Relaxed structures: InAs/In0.875Al0.125As0.5P0.5 on In0.81Al0.19As(001)

Each layer is strained to the substrate's lattice, and an alloy is one quasirandom cell.

Bulk In0.875Al0.125As0.5P0.5, strained in its (001) plane (2 Al, 8 As, 14 In and 8 P atoms), relaxed in r2SCAN+rVV10:
32
Lattice="8.4938 0 0 0 8.4938 0 0 0 11.6793" pbc="T T T"
Al 4.284 4.268 0.702
In 0.025 8.427 0.709
In 4.232 8.481 0.664
In 8.466 4.307 0.758
P 6.253 4.267 2.072
As 2.244 4.36 2.158
As 6.361 8.483 2.17
As 2.145 8.379 2.257
In 2.14 2.146 3.617
In 6.346 2.198 3.573
In 6.302 6.304 3.622
Al 2.194 6.344 3.664
As 0.086 6.344 5.01
P 4.155 6.353 5.044
As 4.259 2.135 5.139
As 8.474 2.146 5.104
In 0.011 4.271 6.629
In 4.229 4.313 6.59
In 4.273 8.422 6.552
In 8.458 8.468 6.591
P 6.353 4.272 8.025
P 2.135 4.264 8.05
As 2.144 8.48 8.086
P 6.341 8.468 8.059
In 6.303 2.144 9.472
In 2.193 2.192 9.526
In 6.348 6.35 9.514
In 2.148 6.305 9.567
P 8.481 6.351 10.924
As 8.489 2.136 10.954
P 4.256 2.243 11.045
P 4.265 6.255 11.019

A superlattice of the two layers (4 Al, 38 As, 44 In and 10 P atoms), relaxed in r2SCAN:
96
Lattice="8.4938 0 0 0 8.4938 0 0 0 36.0569" pbc="T T T"
In 0.006 8.46 0.736
In 0.017 4.277 0.801
In 4.216 4.307 0.788
In 4.227 8.427 0.762
As 6.36 4.276 2.306
As 2.11 8.481 2.314
As 6.37 8.46 2.284
As 2.12 4.257 2.357
In 6.361 2.117 3.813
In 2.125 2.111 3.861
In 2.115 6.38 3.886
In 6.37 6.373 3.877
As 4.256 2.119 5.394
As 8.477 2.12 5.383
As 4.246 6.373 5.417
As 8.487 6.371 5.423
In 8.487 0.009 6.948
In 8.488 4.236 6.946
In 4.249 0.004 6.953
In 4.248 4.24 6.951
As 2.12 0.002 8.488
As 6.371 0.001 8.495
As 2.119 4.243 8.494
As 6.372 4.244 8.501
In 2.119 2.119 10.038
In 6.375 2.118 10.041
In 2.119 6.373 10.038
In 6.374 6.374 10.041
As 0.001 2.108 11.591
As 4.246 2.116 11.571
As 0 6.385 11.597
As 4.247 6.376 11.58
In 4.247 0.006 13.13
In 4.254 4.24 13.105
In 8.49 4.243 13.114
In 0.004 0.004 13.171
As 2.129 4.239 14.635
As 2.148 0.008 14.706
As 6.351 0.017 14.703
As 6.369 4.229 14.655
In 2.148 2.157 16.227
In 2.157 6.338 16.199
In 6.344 6.35 16.194
In 6.353 2.144 16.258
As 0.002 6.359 17.681
As 0.02 2.131 17.759
As 4.234 2.243 17.836
As 4.254 6.254 17.787
In 0.036 8.457 19.237
In 4.228 8.476 19.213
Al 4.276 4.271 19.266
In 8.484 4.281 19.268
P 6.268 4.265 20.601
As 2.236 4.361 20.713
As 6.37 8.489 20.704
As 2.141 8.379 20.807
In 6.348 2.201 22.117
In 2.141 2.145 22.171
Al 2.19 6.347 22.215
In 6.314 6.307 22.155
As 0.086 6.345 23.561
P 4.163 6.353 23.58
As 4.264 2.136 23.686
As 8.474 2.147 23.654
In 4.232 4.316 25.137
In 4.275 8.42 25.098
In 8.458 8.468 25.14
In 0.011 4.272 25.179
P 2.138 4.266 26.599
P 6.354 4.274 26.576
As 2.145 8.481 26.635
P 6.342 8.468 26.608
In 6.306 2.144 28.022
In 2.193 2.194 28.076
In 2.149 6.306 28.119
In 6.35 6.351 28.065
As 8.489 2.136 29.51
P 8.481 6.351 29.478
P 4.258 2.244 29.594
P 4.267 6.256 29.569
Al 4.29 4.269 30.928
In 0.026 8.425 30.944
In 4.234 8.482 30.896
In 8.462 4.308 30.995
P 6.246 4.269 32.315
As 2.25 4.362 32.379
As 6.359 8.484 32.406
As 2.149 8.379 32.489
In 2.143 2.154 33.839
In 6.339 2.196 33.815
Al 2.201 6.339 33.889
In 6.286 6.311 33.866
As 0.093 6.336 35.222
As 8.481 2.152 35.328
P 4.14 6.355 35.298
As 4.248 2.132 35.384
